Relaxed structures: Cmcm ZrSi2(010) on I4/mmm Nd2O2Te(103)

11 cells of ZrSi2(010) on 4 of Nd2O2Te(103), with [20-1] along [010]; the film is strained by +0.3% and −3.8% in the plane and +1.6% along its normal. The learned potential PET-MAD placed the film on the substrate, for up to three pairs of terminations. DFT then relaxed up to 6 Å on each side of the interface, with the rest of the substrate held and the rest of the film rigid, and the same atoms of each slab alone.

The interface (56 Nd, 56 O, 88 Si, 28 Te and 44 Zr atoms), relaxed in r2SCAN+rVV10:
272
Lattice="8.0912 0 0 -4.0456 17.6846 0 0 0 48" pbc="T T F"
O 2.025 3.983 6.878
O 6.07 3.983 6.878
O 0.002 12.826 6.878
O 4.048 12.826 6.878
Nd 2.021 1.726 7.592
Nd 6.067 1.726 7.592
Nd -0.004 4.866 7.599
Nd 4.042 4.866 7.599
Te 2.017 7.786 7.575
Te 6.063 7.786 7.575
Nd -0.001 10.568 7.592
Nd 4.044 10.568 7.592
Nd -2.027 13.708 7.599
Nd 2.019 13.708 7.599
Te -0.006 16.628 7.575
Te 4.04 16.628 7.575
O 0 2.642 8.355
O 4.045 2.642 8.355
O -2.023 11.484 8.355
O 2.023 11.484 8.355
O 2.024 1.303 9.866
O 6.069 1.303 9.866
O 0.001 10.145 9.866
O 4.047 10.145 9.866
Nd -0.002 7.848 10.495
Nd 4.044 7.848 10.495
Nd -2.024 16.691 10.495
Nd 2.021 16.691 10.495
Te 2.023 5.015 10.561
Te 6.069 5.015 10.561
Te 0.001 13.857 10.561
Te 4.046 13.857 10.561
Nd 0 2.17 10.715
Nd 4.045 2.17 10.715
Nd -2.023 11.012 10.715
Nd 2.023 11.012 10.715
O 2.023 8.751 11.351
O 6.068 8.751 11.351
O 0 17.593 11.351
O 4.046 17.593 11.351
O 0 7.379 12.87
O 4.046 7.379 12.87
O -2.023 16.221 12.87
O 2.023 16.221 12.87
Nd 0 5.143 13.541
Nd 4.046 5.143 13.541
Nd -2.023 13.985 13.541
Nd 2.023 13.985 13.541
Te 2.023 2.264 13.605
Te 6.068 2.264 13.605
Te 0 11.106 13.605
Te 4.046 11.106 13.605
Nd 2.023 8.226 13.669
Nd 6.068 8.226 13.669
Nd 0 17.069 13.669
Nd 4.046 17.069 13.669
O 2.023 5.99 14.341
O 6.068 5.99 14.341
O 0 14.833 14.341
O 4.046 14.833 14.341
O 0 4.602 15.812
O 4.046 4.602 15.812
O -2.023 13.445 15.812
O 2.023 13.445 15.812
Nd 0 2.367 16.484
Nd 4.046 2.367 16.484
Te 0 8.329 16.548
Te 4.046 8.329 16.548
Nd -2.023 11.209 16.484
Nd 2.023 11.209 16.484
Te -2.023 17.172 16.548
Te 2.023 17.172 16.548
Nd 2.023 5.45 16.612
Nd 6.068 5.45 16.612
Nd 0 14.292 16.612
Nd 4.046 14.292 16.612
O 2.023 3.214 17.283
O 6.068 3.214 17.283
O 0 12.056 17.283
O 4.046 12.056 17.283
O 0 1.826 18.755
O 4.046 1.826 18.755
O -2.023 10.668 18.755
O 2.023 10.668 18.755
Nd 2.023 8.432 19.426
Nd 6.068 8.432 19.426
Nd 0 17.275 19.426
Nd 4.046 17.275 19.426
Te 0 5.553 19.49
Te 4.046 5.553 19.49
Te -2.023 14.395 19.49
Te 2.023 14.395 19.49
Nd 2.023 2.673 19.554
Nd 6.068 2.673 19.554
Nd 0 11.516 19.554
Nd 4.046 11.516 19.554
O 2.023 0.438 20.226
O 6.068 0.438 20.226
O 0 9.28 20.226
O 4.046 9.28 20.226
O 1.932 7.91 21.72
O 5.986 7.922 21.738
O 4.128 16.75 21.675
O 0.09 16.763 21.696
Nd 0.195 14.517 22.343
Te -0.217 2.846 22.444
Nd 1.813 5.655 22.442
Nd 5.869 5.683 22.45
Te 2.131 11.642 22.412
Nd 4.219 14.505 22.355
Te 3.823 2.781 22.492
Nd -0.077 8.745 22.514
Nd 3.947 8.773 22.515
Nd -1.945 17.604 22.489
Nd 2.114 17.607 22.501
Te -1.889 11.558 22.64
O -1.834 15.362 23.085
O 2.201 15.369 23.107
O 3.841 6.562 23.212
O -0.191 6.545 23.266
O 0.278 14.044 24.63
O 4.382 13.977 24.609
O 1.719 5.036 24.687
O 5.655 5.13 24.713
Te -3.859 17.6 25.193
Nd 5.45 2.903 25.319
Nd 0.394 11.882 25.321
Nd 2.393 14.927 25.416
Nd -1.718 14.975 25.362
Nd 1.5 2.776 25.492
Nd 3.65 6.005 25.517
Nd -0.318 5.78 25.557
Te 2.267 9.001 25.568
Nd 4.51 11.895 25.602
Te 0.236 17.584 25.583
Te -1.815 8.826 25.986
O -0.616 3.465 26.067
O 2.376 12.665 26.111
O 3.408 3.572 26.456
O -1.556 12.713 26.486
Zr 3.763 1.674 28.126
Zr 0.709 8.125 28.133
Zr -3.705 17.602 28.136
Zr 7.125 3.278 28.2
Zr 4.034 9.536 28.236
Zr 2.472 12.802 28.218
Zr 2.358 4.683 28.312
Zr -0.903 11.307 28.28
Zr 1.017 16.136 28.334
Zr 5.606 6.537 28.418
Zr -2.239 14.281 28.397
Si 3.432 15.218 28.465
Si -0.039 5.674 28.702
Si 3.099 7.139 28.712
Si 6.118 0.857 28.801
Si 1.324 2.314 28.81
Si -1.376 16.834 28.79
Si 4.787 4.065 28.919
Si 1.573 10.462 28.927
Si 4.782 11.943 28.971
Si 0.198 13.683 28.967
Si -1.63 8.89 29.138
Si 2.78 16.811 30.336
Si 2.047 0.773 30.426
Si 0.589 4.015 30.399
Si 2.402 8.789 30.412
Si 4.129 13.725 30.411
Si 5.375 2.385 30.451
Si 3.883 5.645 30.453
Si -0.866 7.159 30.509
Si 0.869 12.042 30.531
Si -0.595 15.304 30.485
Si 5.676 10.483 30.619
Zr 4.431 0.001 31.337
Zr -0.34 1.577 31.318
Zr 2.964 3.191 31.337
Zr 6.277 4.794 31.353
Zr 1.5 6.417 31.356
Zr 4.787 8.032 31.357
Zr 0.011 9.621 31.358
Zr 3.27 11.241 31.35
Zr -1.517 12.873 31.363
Zr 1.795 14.459 31.36
Zr -2.954 16.09 31.362
Si 6.067 0.793 33.485
Si 3.675 1.596 33.512
Si 1.286 2.401 33.485
Si 6.985 3.203 33.512
Si 4.596 4.009 33.485
Si 2.204 4.811 33.512
Si -0.185 5.616 33.485
Si 5.514 6.419 33.512
Si 3.125 7.224 33.485
Si 0.733 8.026 33.512
Si -1.656 8.832 33.485
Si 4.043 9.634 33.512
Si 1.654 10.439 33.485
Si -0.738 11.242 33.512
Si 4.964 12.047 33.485
Si 2.572 12.85 33.512
Si 0.183 13.655 33.485
Si -2.209 14.457 33.512
Si 3.493 15.262 33.485
Si 1.101 16.065 33.512
Si -1.288 16.87 33.485
Si -3.681 17.673 33.512
Zr 2.019 0.794 35.657
Zr 5.329 2.402 35.657
Zr 0.548 4.01 35.657
Zr 3.858 5.617 35.657
Zr -0.923 7.225 35.657
Zr 2.387 8.833 35.657
Zr 5.697 10.44 35.657
Zr 0.916 12.048 35.657
Zr 4.226 13.656 35.657
Zr -0.555 15.263 35.657
Zr 2.755 16.871 35.657
Si 7.72 1.598 36.48
Si 2.939 3.205 36.48
Si 6.249 4.813 36.48
Si 1.468 6.421 36.48
Si 4.778 8.028 36.48
Si -0.003 9.636 36.48
Si 3.307 11.244 36.48
Si -1.474 12.851 36.48
Si 1.836 14.459 36.48
Si -2.945 16.067 36.48
Si 0.365 17.675 36.48
Si 3.677 1.598 38.054
Si 6.987 3.206 38.054
Si 2.206 4.814 38.054
Si 5.516 6.421 38.054
Si 0.735 8.029 38.054
Si 4.045 9.637 38.054
Si -0.737 11.245 38.054
Si 2.574 12.852 38.054
Si -2.208 14.46 38.054
Si 1.102 16.068 38.054
Si -3.679 17.675 38.054
Zr 6.066 0.791 38.816
Zr 1.285 2.399 38.816
Zr 4.595 4.007 38.816
Zr -0.186 5.614 38.816
Zr 3.124 7.222 38.816
Zr -1.657 8.83 38.816
Zr 1.653 10.437 38.816
Zr 4.963 12.045 38.816
Zr 0.182 13.653 38.816
Zr 3.492 15.261 38.816
Zr -1.289 16.868 38.816
Si 2.021 0.795 41.026
Si 7.723 1.591 41.004
Si 5.331 2.403 41.026
Si 2.941 3.199 41.004
Si 0.55 4.011 41.026
Si 6.252 4.806 41.004
Si 3.86 5.618 41.026
Si 1.47 6.414 41.004
Si -0.921 7.226 41.026
Si 4.78 8.022 41.004
Si 2.389 8.834 41.026
Si -0.001 9.629 41.004
Si 5.699 10.441 41.026
Si 3.309 11.237 41.004
Si 0.918 12.049 41.026
Si -1.472 12.845 41.004
Si 4.228 13.657 41.026
Si 1.838 14.452 41.004
Si -0.553 15.265 41.026
Si -2.943 16.06 41.004
Si 2.757 16.872 41.026
Si 0.367 17.668 41.004

The strained slab of Cmcm ZrSi2(010) alone (88 Si and 44 Zr atoms), relaxed in r2SCAN+rVV10:
132
Lattice="8.0912 0 0 -4.0456 17.6846 0 0 0 25.92" pbc="T T F"
Zr 0.352 0.024 6.603
Zr 3.656 1.635 6.598
Zr 6.975 3.236 6.597
Zr 2.199 4.842 6.598
Zr 5.495 6.455 6.598
Zr 0.719 8.064 6.596
Zr 4.037 9.663 6.598
Zr -0.752 11.272 6.602
Zr 2.555 12.893 6.598
Zr -2.224 14.491 6.597
Zr 1.096 16.092 6.598
Si 6.048 0.825 6.977
Si -0.199 5.65 6.951
Si 1.646 10.476 6.976
Si 4.946 12.079 6.999
Si -1.297 16.903 6.967
Si 1.269 2.434 7.098
Si 4.588 4.042 7.082
Si 3.106 7.256 7.082
Si -1.668 8.863 7.096
Si 0.163 13.685 7.085
Si 3.484 15.298 7.103
Si 2.017 0.8 8.697
Si 5.326 2.413 8.696
Si 0.53 4.07 8.693
Si 3.847 5.648 8.719
Si -0.927 7.228 8.694
Si 2.369 8.884 8.694
Si 5.679 10.492 8.703
Si 0.913 12.059 8.696
Si 4.223 13.667 8.704
Si -0.576 15.317 8.693
Si 2.734 16.927 8.702
Zr 4.398 0.021 9.617
Zr -0.372 1.637 9.611
Zr 2.925 3.232 9.607
Zr 6.233 4.837 9.614
Zr 1.461 6.46 9.613
Zr 4.769 8.064 9.607
Zr -0.023 9.661 9.611
Zr 3.295 11.275 9.616
Zr -1.476 12.889 9.611
Zr 1.823 14.492 9.606
Zr -2.966 16.093 9.612
Si 6.055 0.826 11.742
Si 1.274 2.433 11.742
Si 4.584 4.041 11.742
Si -0.198 5.649 11.742
Si 3.113 7.256 11.742
Si -1.669 8.864 11.742
Si 1.641 10.472 11.742
Si 4.951 12.08 11.742
Si 0.17 13.687 11.742
Si 3.48 15.295 11.742
Si -1.301 16.903 11.742
Si 0.352 0.021 11.768
Si 3.662 1.628 11.768
Si 6.972 3.236 11.768
Si 2.191 4.844 11.768
Si 5.501 6.451 11.768
Si 0.72 8.059 11.768
Si 4.03 9.667 11.768
Si -0.751 11.274 11.768
Si 2.559 12.882 11.768
Si -2.222 14.49 11.768
Si 1.088 16.097 11.768
Zr 2.007 0.827 13.913
Zr 5.317 2.434 13.913
Zr 0.536 4.042 13.913
Zr 3.846 5.65 13.913
Zr -0.935 7.258 13.913
Zr 2.375 8.865 13.913
Zr 5.685 10.473 13.913
Zr 0.903 12.081 13.913
Zr 4.213 13.688 13.913
Zr -0.568 15.296 13.913
Zr 2.742 16.904 13.913
Si 4.398 0.022 14.737
Si 7.708 1.63 14.737
Si 2.927 3.238 14.737
Si 6.237 4.846 14.737
Si 1.455 6.453 14.737
Si 4.765 8.061 14.737
Si -0.016 9.669 14.737
Si 3.294 11.276 14.737
Si -1.487 12.884 14.737
Si 1.823 14.492 14.737
Si -2.958 16.099 14.737
Si 0.354 0.023 16.311
Si 3.664 1.631 16.311
Si 6.974 3.239 16.311
Si 2.193 4.846 16.311
Si 5.503 6.454 16.311
Si 0.722 8.062 16.311
Si 4.032 9.669 16.311
Si -0.749 11.277 16.311
Si 2.561 12.885 16.311
Si -2.22 14.492 16.311
Si 1.09 16.1 16.311
Zr 6.054 0.824 17.072
Zr 1.272 2.432 17.072
Zr 4.583 4.039 17.072
Zr -0.199 5.647 17.072
Zr 3.111 7.255 17.072
Zr -1.67 8.862 17.072
Zr 1.64 10.47 17.072
Zr 4.95 12.078 17.072
Zr 0.169 13.685 17.072
Zr 3.479 15.293 17.072
Zr -1.302 16.901 17.072
Si 4.4 0.016 19.26
Si 2.009 0.828 19.283
Si 7.71 1.623 19.26
Si 5.319 2.436 19.283
Si 2.929 3.231 19.26
Si 0.538 4.043 19.283
Si 6.239 4.839 19.26
Si 3.848 5.651 19.283
Si 1.458 6.447 19.26
Si -0.933 7.259 19.283
Si 4.768 8.054 19.26
Si 2.377 8.866 19.283
Si -0.013 9.662 19.26
Si 5.687 10.474 19.283
Si 3.297 11.269 19.26
Si 0.905 12.082 19.283
Si -1.484 12.877 19.26
Si 4.215 13.69 19.283
Si 1.826 14.485 19.26
Si -0.566 15.297 19.283
Si -2.956 16.093 19.26
Si 2.744 16.905 19.283

The interface (56 Nd, 56 O, 88 Si, 28 Te and 44 Zr atoms), relaxed in r2SCAN+rVV10:
272
Lattice="8.0912 0 0 -4.0456 17.6846 0 0 0 48" pbc="T T F"
O 2.025 3.983 6.716
O 6.07 3.983 6.716
O 0.002 12.826 6.716
O 4.048 12.826 6.716
Nd 2.021 1.726 7.43
Nd 6.067 1.726 7.43
Nd -0.004 4.866 7.437
Nd 4.042 4.866 7.437
Te 2.017 7.786 7.413
Te 6.063 7.786 7.413
Nd -0.001 10.568 7.43
Nd 4.044 10.568 7.43
Nd -2.027 13.708 7.437
Nd 2.019 13.708 7.437
Te -0.006 16.628 7.413
Te 4.04 16.628 7.413
O 0 2.642 8.193
O 4.045 2.642 8.193
O -2.023 11.484 8.193
O 2.023 11.484 8.193
O 2.024 1.303 9.704
O 6.069 1.303 9.704
O 0.001 10.145 9.704
O 4.047 10.145 9.704
Nd -0.002 7.848 10.333
Nd 4.044 7.848 10.333
Nd -2.024 16.691 10.333
Nd 2.021 16.691 10.333
Te 2.023 5.015 10.399
Te 6.069 5.015 10.399
Te 0.001 13.857 10.399
Te 4.046 13.857 10.399
Nd 0 2.17 10.553
Nd 4.045 2.17 10.553
Nd -2.023 11.012 10.553
Nd 2.023 11.012 10.553
O 2.023 8.751 11.189
O 6.068 8.751 11.189
O 0 17.593 11.189
O 4.046 17.593 11.189
O 0 7.379 12.707
O 4.046 7.379 12.707
O -2.023 16.221 12.707
O 2.023 16.221 12.707
Te 2.023 2.264 13.443
Te 6.068 2.264 13.443
Nd 0 5.143 13.379
Nd 4.046 5.143 13.379
Te 0 11.106 13.443
Te 4.046 11.106 13.443
Nd -2.023 13.985 13.379
Nd 2.023 13.985 13.379
Nd 2.023 8.226 13.507
Nd 6.068 8.226 13.507
Nd 0 17.069 13.507
Nd 4.046 17.069 13.507
O 2.023 5.99 14.179
O 6.068 5.99 14.179
O 0 14.833 14.179
O 4.046 14.833 14.179
O 0 4.602 15.65
O 4.046 4.602 15.65
O -2.023 13.445 15.65
O 2.023 13.445 15.65
Nd 0 2.367 16.322
Nd 4.046 2.367 16.322
Nd -2.023 11.209 16.322
Nd 2.023 11.209 16.322
Nd 2.023 5.45 16.45
Nd 6.068 5.45 16.45
Te 0 8.329 16.386
Te 4.046 8.329 16.386
Nd 0 14.292 16.45
Nd 4.046 14.292 16.45
Te -2.023 17.172 16.386
Te 2.023 17.172 16.386
O 2.023 3.214 17.121
O 6.068 3.214 17.121
O 0 12.056 17.121
O 4.046 12.056 17.121
O 0 1.826 18.593
O 4.046 1.826 18.593
O -2.023 10.668 18.593
O 2.023 10.668 18.593
Te 0 5.553 19.328
Te 4.046 5.553 19.328
Nd 2.023 8.432 19.264
Nd 6.068 8.432 19.264
Te -2.023 14.395 19.328
Te 2.023 14.395 19.328
Nd 0 17.275 19.264
Nd 4.046 17.275 19.264
Nd 2.023 2.673 19.392
Nd 6.068 2.673 19.392
Nd 0 11.516 19.392
Nd 4.046 11.516 19.392
O 2.023 0.438 20.064
O 6.068 0.438 20.064
O 0 9.28 20.064
O 4.046 9.28 20.064
O 6.083 7.838 21.52
O 4.032 16.737 21.539
O -0.012 16.756 21.546
O 2.041 7.87 21.551
Nd 2.075 5.637 22.231
Nd -0.02 14.509 22.174
Te 4.077 2.796 22.303
Nd 6.085 5.618 22.285
Nd -0.006 8.713 22.31
Nd 4.081 8.716 22.348
Te -2.056 11.612 22.257
Te 2 11.609 22.283
Nd 4.016 14.503 22.25
Nd -2.036 17.587 22.332
Nd 2.016 17.619 22.332
Te 0.03 2.763 22.37
O 0.03 6.485 23.006
O -2.045 15.351 23.005
O 1.992 15.384 22.999
O 4.087 6.471 23.061
O -0.006 13.935 24.414
O 2.08 5.115 24.525
O 3.982 13.933 24.549
O 6.118 5.077 24.645
Nd -0.115 11.681 25.013
Te 6.07 8.819 25.141
Te 2.12 8.864 25.143
Te 7.979 0.064 25.157
Nd 2.128 2.849 25.167
Te 3.999 0.104 25.258
Nd 0.069 6.058 25.271
Nd 4.099 11.713 25.27
Nd -2.008 14.789 25.289
Nd 1.953 14.854 25.263
Nd 4.072 5.943 25.377
Nd 6.098 2.893 25.473
O -1.977 12.566 25.819
O 1.909 12.443 25.917
O 4.04 3.624 26.097
O 0.163 3.837 26.143
Si 1.643 12.135 27.604
Si 3.511 16.803 27.639
Si 2.754 0.645 27.691
Si 1.007 4.01 27.708
Si 2.951 8.93 27.659
Si 0.035 15.198 27.758
Si -0.343 7.245 28.187
Si -1.816 10.479 28.335
Si 4.808 13.615 28.369
Si 6.018 2.371 28.493
Zr 3.532 3.204 28.49
Si 4.433 5.653 28.562
Zr 0.337 1.508 28.724
Zr 2.016 6.45 28.745
Zr 5.352 8.078 28.699
Zr 1.048 17.606 28.712
Zr 0.613 9.67 28.769
Zr -0.815 12.848 28.754
Zr 2.442 14.501 28.8
Zr -2.255 16.023 28.829
Zr 6.862 4.821 28.884
Zr 3.873 11.248 28.867
Si 1.93 2.385 30.818
Si 6.715 0.777 30.871
Si 4.306 1.576 30.868
Si -0.45 3.161 30.92
Si 5.187 3.977 30.889
Si 2.811 4.77 30.853
Si 0.444 5.607 30.893
Si 6.126 6.438 30.939
Si 3.734 7.22 30.874
Si 1.352 8.03 30.919
Si -1.034 8.836 30.88
Si 4.659 9.623 30.933
Si 2.248 10.425 30.894
Si -0.113 11.249 30.929
Si -2.502 12.036 30.911
Si 0.805 13.643 30.888
Si -1.571 14.445 30.947
Si 4.125 15.264 30.893
Si 1.735 16.063 30.926
Si -0.63 16.868 30.883
Si -3.032 17.668 30.911
Si 3.184 12.865 30.955
Zr 2.648 0.784 33.072
Zr 5.957 2.392 33.072
Zr 1.176 3.999 33.072
Zr 4.486 5.607 33.072
Zr -0.295 7.215 33.072
Zr 3.015 8.822 33.072
Zr -1.766 10.43 33.072
Zr 1.544 12.038 33.072
Zr 4.854 13.645 33.072
Zr 0.073 15.253 33.072
Zr 3.383 16.861 33.072
Si 0.257 1.587 33.895
Si 3.567 3.195 33.895
Si 6.877 4.803 33.895
Si 2.096 6.41 33.895
Si 5.406 8.018 33.895
Si 0.625 9.626 33.895
Si 3.935 11.233 33.895
Si -0.846 12.841 33.895
Si 2.464 14.449 33.895
Si -2.317 16.057 33.895
Si 0.993 17.664 33.895
Si 4.305 1.589 35.453
Si -0.476 3.197 35.453
Si 2.834 4.804 35.453
Si 6.144 6.412 35.453
Si 1.363 8.02 35.453
Si 4.673 9.627 35.453
Si -0.108 11.235 35.453
Si 3.202 12.843 35.453
Si -1.579 14.451 35.453
Si 1.731 16.058 35.453
Si -3.05 17.666 35.453
Zr 6.695 0.784 36.279
Zr 1.914 2.392 36.279
Zr 5.224 4 36.279
Zr 0.443 5.607 36.279
Zr 3.753 7.215 36.279
Zr -1.028 8.823 36.279
Zr 2.282 10.43 36.279
Zr -2.499 12.038 36.279
Zr 0.811 13.646 36.279
Zr 4.121 15.254 36.279
Zr -0.66 16.861 36.279
Si 0.258 1.592 38.416
Si 3.568 3.2 38.416
Si 6.878 4.807 38.416
Si 2.097 6.415 38.416
Si 5.407 8.023 38.416
Si 0.626 9.63 38.416
Si 3.936 11.238 38.416
Si -0.845 12.846 38.416
Si 2.465 14.454 38.416
Si -2.316 16.061 38.416
Si 0.994 17.669 38.416
Si 2.649 0.784 38.452
Si 5.959 2.391 38.452
Si 1.178 3.999 38.452
Si 4.488 5.607 38.452
Si -0.293 7.214 38.452
Si 3.017 8.822 38.452
Si -1.765 10.43 38.452
Si 1.545 12.037 38.452
Si 4.856 13.645 38.452
Si 0.074 15.253 38.452
Si 3.384 16.861 38.452
Zr 4.3 1.591 40.556
Zr -0.482 3.198 40.556
Zr 2.828 4.806 40.556
Zr 6.138 6.414 40.556
Zr 1.357 8.021 40.556
Zr 4.667 9.629 40.556
Zr -0.114 11.237 40.556
Zr 3.196 12.844 40.556
Zr -1.585 14.452 40.556
Zr 1.725 16.06 40.556
Zr -3.056 17.667 40.556
Si 6.69 0.786 41.216
Si 1.909 2.394 41.216
Si 5.219 4.002 41.216
Si 0.438 5.609 41.216
Si 3.748 7.217 41.216
Si -1.033 8.825 41.216
Si 2.277 10.433 41.216
Si -2.505 12.04 41.216
Si 0.805 13.648 41.216
Si 4.116 15.256 41.216
Si -0.666 16.863 41.216

The strained slab of Cmcm ZrSi2(010) alone (88 Si and 44 Zr atoms), relaxed in r2SCAN+rVV10:
132
Lattice="8.0912 0 0 -4.0456 17.6846 0 0 0 26.88" pbc="T T F"
Si 2.658 0.752 6.881
Si 5.968 2.36 6.881
Si 1.187 3.967 6.881
Si 4.497 5.575 6.881
Si -0.285 7.183 6.881
Si 3.025 8.79 6.881
Si -1.756 10.398 6.881
Si 1.554 12.006 6.881
Si 4.864 13.613 6.881
Si 0.083 15.221 6.881
Si 3.393 16.829 6.881
Zr 0.267 1.556 7.537
Zr 3.577 3.163 7.537
Zr 6.887 4.771 7.537
Zr 2.106 6.379 7.537
Zr 5.416 7.986 7.537
Zr 0.635 9.594 7.537
Zr 3.945 11.202 7.537
Zr -0.836 12.809 7.537
Zr 2.474 14.417 7.537
Zr -2.307 16.025 7.537
Zr 1.003 17.632 7.537
Si 6.704 0.75 9.661
Si 4.313 1.555 9.691
Si 1.923 2.358 9.661
Si -0.468 3.163 9.691
Si 5.233 3.966 9.661
Si 2.842 4.77 9.691
Si 0.451 5.574 9.661
Si 6.152 6.378 9.691
Si 3.761 7.181 9.661
Si 1.371 7.986 9.691
Si -1.02 8.789 9.661
Si 4.681 9.593 9.691
Si 2.29 10.397 9.661
Si -0.1 11.201 9.691
Si -2.491 12.004 9.661
Si 3.209 12.809 9.691
Si 0.819 13.612 9.661
Si -1.572 14.416 9.691
Si 4.129 15.22 9.661
Si 1.738 16.024 9.691
Si -0.652 16.828 9.661
Si -3.043 17.632 9.691
Zr 2.66 0.749 11.836
Zr 5.97 2.357 11.836
Zr 1.189 3.965 11.836
Zr 4.498 5.572 11.836
Zr -0.283 7.18 11.836
Zr 3.027 8.788 11.836
Zr -1.754 10.395 11.836
Zr 1.556 12.003 11.836
Zr 4.866 13.611 11.836
Zr 0.085 15.218 11.836
Zr 3.395 16.826 11.836
Si 0.269 1.552 12.66
Si 3.579 3.16 12.66
Si 6.889 4.768 12.66
Si 2.108 6.376 12.66
Si 5.418 7.983 12.66
Si 0.637 9.591 12.66
Si 3.947 11.199 12.66
Si -0.834 12.806 12.66
Si 2.476 14.414 12.66
Si -2.305 16.022 12.66
Si 1.005 17.63 12.66
Si 4.317 1.554 14.218
Si -0.464 3.162 14.218
Si 2.846 4.77 14.218
Si 6.156 6.377 14.218
Si 1.375 7.985 14.218
Si 4.685 9.593 14.218
Si -0.096 11.2 14.218
Si 3.214 12.808 14.218
Si -1.567 14.416 14.218
Si 1.743 16.023 14.218
Si -3.038 17.631 14.218
Zr 6.707 0.75 15.043
Zr 1.926 2.357 15.043
Zr 5.236 3.965 15.043
Zr 0.455 5.573 15.043
Zr 3.765 7.18 15.043
Zr -1.016 8.788 15.043
Zr 2.294 10.396 15.043
Zr -2.487 12.003 15.043
Zr 0.823 13.611 15.043
Zr 4.133 15.219 15.043
Zr -0.648 16.826 15.043
Si 2.661 0.749 17.217
Si 0.27 1.557 17.181
Si 5.971 2.357 17.217
Si 3.58 3.165 17.181
Si 1.19 3.964 17.217
Si 6.891 4.773 17.181
Si 4.5 5.572 17.217
Si 2.109 6.38 17.181
Si -0.281 7.18 17.217
Si 5.419 7.988 17.181
Si 3.029 8.787 17.217
Si 0.638 9.596 17.181
Si -1.753 10.395 17.217
Si 3.948 11.203 17.181
Si 1.558 12.003 17.217
Si -0.833 12.811 17.181
Si 4.868 13.61 17.217
Si 2.477 14.419 17.181
Si 0.087 15.218 17.217
Si -2.304 16.026 17.181
Si 3.397 16.826 17.217
Si 1.006 17.634 17.181
Zr 4.312 1.556 19.32
Zr -0.469 3.163 19.32
Zr 2.841 4.771 19.32
Zr 6.151 6.379 19.32
Zr 1.369 7.987 19.32
Zr 4.679 9.594 19.32
Zr -0.102 11.202 19.32
Zr 3.208 12.81 19.32
Zr -1.573 14.417 19.32
Zr 1.737 16.025 19.32
Zr -3.044 17.633 19.32
Si 6.702 0.752 19.981
Si 1.921 2.359 19.981
Si 5.231 3.967 19.981
Si 0.45 5.575 19.981
Si 3.76 7.182 19.981
Si -1.021 8.79 19.981
Si 2.289 10.398 19.981
Si -2.492 12.005 19.981
Si 0.818 13.613 19.981
Si 4.128 15.221 19.981
Si -0.654 16.829 19.981
